Relaxed surfaces of Ga2As2BeZnTe2 (P2221)

Miller indices refer to the conventional cell with roughly a = 11.6 Å, b = 11.6 Å, c = 5.8 Å. A slab's termination, or an adsorbate's site, needn't be the most stable one. Unless it was free, the lattice is the bulk crystal's, which may come from another functional.

A (110) slab (16 As, 8 Be, 16 Ga, 16 Te and 8 Zn atoms), relaxed in r2SCAN:
64
Lattice="5.7705 0 0 0 16.3556 0 0 0 28.869" pbc="T T F"
Te 1.445 13.154 6.925
Te 1.305 1.262 7.082
As 1.453 5.152 7.156
As 1.306 9.14 7.203
Zn 2.496 15.416 7.636
Be 2.473 3.287 7.751
Ga 2.56 7.158 7.842
Ga 2.631 11.005 7.883
Be 0.055 1.076 9.176
Te 4.399 3.097 9.191
Ga 0.162 5.31 9.211
Zn 0.044 13.188 9.192
Te 4.415 15.417 9.342
As 4.404 7.23 9.418
Ga 0.088 9.223 9.368
As 4.424 11.222 9.454
Te 1.501 0.952 11.19
Zn 2.81 3.213 11.293
As 1.486 5.224 11.302
Be 2.958 15.317 11.34
Ga 2.929 7.231 11.427
As 1.509 9.265 11.423
Te 1.496 13.332 11.427
Ga 3.08 11.184 11.534
Ga 0.051 5.348 13.238
Ga 5.721 9.345 13.34
Te 4.376 15.219 13.342
Zn 0.181 0.948 13.434
Te 4.386 3.095 13.398
As 4.375 7.281 13.417
Be 0.059 13.165 13.522
As 4.4 11.38 13.571
Be 2.945 11.409 15.347
As 1.515 13.194 15.298
Zn 3.066 7.271 15.435
As 1.49 0.938 15.452
Te 1.501 5.124 15.471
Te 1.491 9.356 15.527
Ga 2.836 15.23 15.529
Ga 2.937 2.871 15.631
Ga 0.195 13.391 17.335
Ga 0.044 0.988 17.442
Te 4.381 11.242 17.442
As 4.394 15.31 17.446
Be 0.073 9.257 17.529
As 4.371 2.995 17.567
Zn 5.696 5.006 17.576
Te 4.386 7.267 17.679
As 1.539 13.352 19.415
As 1.518 0.99 19.451
Te 1.53 9.158 19.527
Ga 2.973 15.352 19.501
Ga 3.047 2.909 19.658
Te 1.514 5.122 19.678
Be 2.941 7.143 19.693
Zn 2.93 11.387 19.677
Ga 5.445 1.061 21.027
Ga 5.516 13.57 20.986
Be 5.358 4.932 21.118
Zn 5.381 9.159 21.233
As 4.339 3.067 21.713
As 4.191 15.435 21.666
Te 4.19 6.957 21.787
Te 4.33 11.421 21.944

A (110) slab (16 As, 8 Be, 16 Ga, 16 Te and 8 Zn atoms), relaxed in r2SCAN:
64
Lattice="5.7705 0 0 0 16.3556 0 0 0 28.7607" pbc="T T F"
Te 1.514 0.878 6.866
As 1.335 5.284 6.893
As 1.381 9.311 7.111
Te 1.313 13.313 7.248
Zn 2.419 3.236 7.497
Ga 2.516 7.244 7.709
Be 2.559 15.287 7.745
Ga 2.664 11.18 7.917
Ga 0.074 5.314 8.949
Ga 5.715 9.352 9.128
Zn 0.276 0.939 9.186
Te 4.411 3.065 9.204
As 4.407 7.267 9.223
Te 4.39 15.227 9.272
Be 0.055 13.188 9.431
As 4.419 11.391 9.505
Zn 3.052 7.251 11.228
As 1.502 13.211 11.229
As 1.478 0.941 11.31
Te 1.499 5.096 11.253
Be 2.927 11.409 11.266
Te 1.472 9.343 11.361
Ga 2.962 2.857 11.474
Ga 2.832 15.248 11.464
Ga 0.064 0.994 13.345
Te 4.397 11.237 13.281
Ga 0.177 13.413 13.27
As 4.397 2.994 13.42
Zn 5.727 4.995 13.382
Te 4.392 7.238 13.449
Be 0.047 9.228 13.352
As 4.389 15.331 13.38
Te 1.507 9.118 15.312
As 1.511 13.361 15.34
As 1.504 1.025 15.38
Be 2.933 7.128 15.409
Zn 2.842 11.36 15.379
Ga 2.949 15.361 15.416
Ga 3.063 2.943 15.491
Te 1.511 5.119 15.48
Ga 5.718 1.107 17.297
Ga 0.077 13.498 17.287
Te 4.358 7.013 17.4
As 4.387 3.144 17.532
Be 0.042 4.946 17.495
Zn 0.166 9.104 17.532
Te 4.384 11.26 17.508
As 4.363 15.415 17.451
Be 2.941 3.167 19.33
As 1.534 4.964 19.256
Te 1.504 1.129 19.489
As 1.521 9.089 19.538
Ga 2.83 7.003 19.633
Te 1.526 13.291 19.557
Zn 3.161 15.417 19.575
Ga 2.959 11.041 19.812
Ga 5.549 5.175 20.844
Be 5.444 1.069 21.015
Ga 5.401 9.111 21.052
Zn 5.305 13.12 21.263
Te 4.198 3.042 21.513
As 4.266 7.045 21.65
As 4.221 11.072 21.867
Te 4.399 15.477 21.895

A (021) slab (24 As, 12 Be, 24 Ga, 24 Te and 12 Zn atoms), relaxed in r2SCAN with the first 32 atoms held:
96
Lattice="11.5943 0 0 0 16.3179 0 0 0 24.6547" pbc="T T F"
As 0 4.188 11.209
Te 5.797 4.167 11.23
Ga 1.291 10.113 11.241
Zn 7.383 10.129 11.23
As 0 0.014 11.304
Be 1.238 6.118 11.319
Be 7.276 6.118 11.319
As 0 12.223 11.334
Te 5.797 12.242 11.314
Ga 1.401 14.277 11.319
Ga 7.538 14.277 11.319
Te 5.797 16.312 11.324
Ga 1.291 2.124 11.397
Zn 7.383 2.108 11.408
As 0 8.049 11.428
Te 5.797 8.069 11.408
As 8.812 2.045 13.338
Zn 4.211 3.991 13.29
Ga 10.304 4.001 13.274
Te 2.82 6.206 13.285
Te 8.775 6.192 13.272
Ga 4.056 0 13.359
Ga 10.193 0 13.359
As 2.783 2.06 13.353
Be 4.318 8.159 13.359
Be 10.356 8.159 13.359
Te 2.82 10.112 13.432
Te 8.775 10.126 13.445
Zn 4.211 12.327 13.428
Ga 10.304 12.317 13.443
As 2.783 14.258 13.364
As 8.812 14.273 13.379
Te 5.811 0.096 6.875
Te 5.72 8.197 6.897
Te 5.675 12.233 7.044
As 11.554 0.104 7.103
Te 5.573 3.951 7.109
As 11.404 8.151 7.112
As 11.433 12.257 7.085
As 11.33 3.907 7.229
Be 6.869 2.047 7.695
Be 0.888 2.074 7.736
Ga 0.808 5.964 7.65
Zn 6.901 6.043 7.669
Ga 1.003 10.205 7.729
Ga 0.996 14.331 7.708
Zn 7.05 14.365 7.727
Ga 7.093 10.174 7.768
Zn 4.31 16.246 9.051
Te 2.851 2.111 9.204
Te 8.753 2.105 9.17
Be 4.318 4.075 9.223
Zn 4.3 8.217 9.216
Ga 4.07 12.249 9.233
Ga 10.24 12.268 9.246
Ga 10.323 16.249 9.172
Be 10.385 4.044 9.267
Ga 10.342 8.208 9.33
As 2.85 10.161 9.303
As 8.864 10.207 9.33
As 2.849 14.32 9.287
As 8.834 14.281 9.278
Te 2.85 6.042 9.352
Te 8.778 6.033 9.391
As 0.047 8.267 15.219
As 0.043 4.108 15.317
Te 5.81 8.224 15.348
As 0.08 16.315 15.332
Te 5.819 0.004 15.427
Ga 7.522 2.079 15.416
Ga 1.342 14.178 15.379
Zn 7.455 14.213 15.404
Ga 1.458 2.07 15.45
Te 5.789 4.109 15.475
Be 1.263 10.187 15.456
Be 7.27 10.18 15.45
As 0.039 12.115 15.453
Te 5.82 12.158 15.538
Ga 1.347 6.215 15.553
Zn 7.478 6.19 15.62
Ga 9.921 8.005 16.84
Be 9.95 12.222 16.836
Ga 9.914 0.155 16.936
Ga 9.834 4.142 16.926
Zn 3.808 8.065 16.997
Be 3.894 12.177 16.954
Zn 3.811 0.191 17.089
Ga 3.628 4.087 17.091
Te 2.614 10.29 17.528
Te 8.665 10.258 17.485
As 8.636 2.091 17.607
Te 2.788 14.184 17.625
As 2.507 2.072 17.667
As 2.581 6.139 17.662
As 8.731 6.127 17.737
Te 8.846 14.212 17.699

A (201) slab (24 As, 12 Be, 24 Ga, 24 Te and 12 Zn atoms), relaxed in r2SCAN with the first 32 atoms held:
96
Lattice="11.536 0 0 0 16.3592 0 0 0 24.8838" pbc="T T F"
Ga 2.889 5.067 11.22
Zn 8.666 9.17 11.238
As 1.46 7.068 11.324
Ga 8.647 1.202 11.444
As 1.463 3.053 11.413
As 7.055 3.053 11.413
Ga 8.647 4.904 11.383
Te 7.097 7.08 11.364
Zn 2.87 9.012 11.396
Te 1.435 11.233 11.413
Te 7.084 11.233 11.413
Zn 2.87 13.453 11.431
As 1.46 15.397 11.503
Te 7.097 15.385 11.462
Ga 2.889 1.039 11.607
Zn 8.666 13.296 11.589
Be 5.768 2.913 13.309
Ga 0 6.946 13.253
Ga 0 3.029 13.424
As 10.076 5.018 13.384
Te 4.439 5.058 13.396
Be 5.768 7.131 13.437
As 4.481 1.018 13.458
As 10.073 1.018 13.458
Te 4.452 9.197 13.458
Te 10.101 9.197 13.458
Be 5.768 11.263 13.479
Te 4.439 13.336 13.521
As 10.076 13.377 13.532
Ga 0 15.366 13.492
Be 5.768 15.482 13.607
Ga 0 11.449 13.664
As 1.284 11.132 7.018
Te 1.263 15.371 7.119
Te 6.939 15.416 7.125
As 1.237 3.199 7.157
As 1.303 7.012 7.182
Te 7.024 11.099 7.169
Te 6.968 3.129 7.25
As 6.96 7.077 7.263
Zn 2.466 1.263 7.738
Ga 2.347 9.095 7.706
Zn 2.449 13.111 7.701
Zn 8.2 13.306 7.712
Zn 8.375 1.059 7.867
Ga 2.583 5.053 7.891
Ga 8.289 5.235 7.909
Ga 8.298 8.924 7.876
Ga 0.04 11.072 9.08
Be 5.743 6.958 9.225
Ga 0.093 3.046 9.311
Ga 0.037 7.061 9.297
Te 4.455 9.128 9.286
As 10.166 9.099 9.348
Be 5.776 11.228 9.311
Te 4.461 13.295 9.312
Be 5.809 15.372 9.312
Te 4.442 1.056 9.41
As 4.503 5.063 9.364
As 10.137 5.053 9.428
Te 10.142 13.302 9.385
As 10.121 1.096 9.462
Be 5.793 3.171 9.49
Ga 0.105 15.56 9.48
Ga 2.944 0.998 15.374
As 1.508 3.009 15.396
Te 7.105 3.016 15.415
Zn 8.732 5.073 15.409
Ga 8.665 0.847 15.509
Te 1.492 7.144 15.481
Te 7.122 7.15 15.489
Te 7.136 11.301 15.521
As 1.503 15.353 15.47
As 7.087 15.357 15.456
Zn 2.972 4.92 15.627
As 1.502 11.326 15.583
Ga 8.668 13.507 15.568
Zn 2.958 9.389 15.652
Zn 8.727 9.223 15.8
Ga 2.93 13.351 15.814
Ga 11.257 2.794 16.951
Be 5.47 15.183 16.972
Ga 11.168 15.336 17.013
Be 5.387 3.027 17.068
Be 5.384 7.181 17.122
Ga 11.134 11.338 17.087
Be 5.305 11.45 17.123
Ga 11.068 7.375 17.179
Te 4.337 0.96 17.652
As 9.907 0.958 17.673
As 4.411 13.367 17.685
As 9.929 13.363 17.704
Te 10.026 5.041 17.789
Te 4.403 5.089 17.828
Te 4.408 9.261 17.833
As 9.979 9.343 17.915
